Relaxed crystal structures

CaPtF6 (R-3), relaxed in PBE:
{"group": "R-3", "cell": {"a": 5.567, "c": 14.686}, "sites": [["Ca", "3a", 0, 0, 0], ["Pt", "3b", 0, 0, 0.5], ["F", "18f", 0.0306, 0.3996, 0.2441]]}

PbPtF6 (R-3), relaxed in PBE:
{"group": "R-3", "cell": {"a": 7.435, "c": 7.131}, "sites": [["Pb", "3a", 0, 0, 0], ["Pt", "3b", 0, 0, 0.5], ["F", "18f", 0.2311, 0.0781, 0.3247]]}

BaPtF6 (R-3), relaxed in PBE:
{"group": "R-3", "cell": {"a": 7.608, "c": 7.345}, "sites": [["Ba", "3a", 0, 0, 0], ["Pt", "3b", 0, 0, 0.5], ["F", "18f", 0.2308, 0.0896, 0.3328]]}

BaPtH6 (R-3m), relaxed in PBE:
{"group": "R-3m", "cell": {"a": 7.048, "c": 6.89}, "sites": [["Ba", "3a", 0, 0, 0], ["Pt", "3b", 0, 0, 0.5], ["H", "18h", 0.1088, 0.8912, 0.6408]]}

LuIrH6 (R-3m), relaxed in PBE:
{"group": "R-3m", "cell": {"a": 6.296, "c": 5.803}, "sites": [["Lu", "3a", 0, 0, 0], ["Ir", "3b", 0, 0, 0.5], ["H", "18h", 0.1225, 0.8775, 0.6741]]}

LaIrH6 (R-3m), relaxed in PBE:
{"group": "R-3m", "cell": {"a": 6.58, "c": 6.257}, "sites": [["La", "3a", 0, 0, 0], ["Ir", "3b", 0, 0, 0.5], ["H", "18h", 0.1174, 0.8826, 0.6615]]}

PbSnF6 (R-3), relaxed in PBE:
{"group": "R-3", "cell": {"a": 7.418, "c": 7.325}, "sites": [["Pb", "3a", 0, 0, 0], ["Sn", "3b", 0, 0, 0.5], ["F", "18f", 0.2386, 0.0792, 0.3293]]}

PbHfF6 (R-3), relaxed in PBE:
{"group": "R-3", "cell": {"a": 7.397, "c": 7.49}, "sites": [["Pb", "3a", 0, 0, 0], ["Hf", "3b", 0, 0, 0.5], ["F", "18f", 0.2433, 0.0824, 0.3332]]}

PbF3 (R-3), relaxed in PBE:
{"group": "R-3", "cell": {"a": 7.444, "c": 7.489}, "sites": [["Pb", "3a", 0, 0, 0], ["Pb", "3b", 0, 0, 0.5], ["F", "18f", 0.2416, 0.0673, 0.318]]}
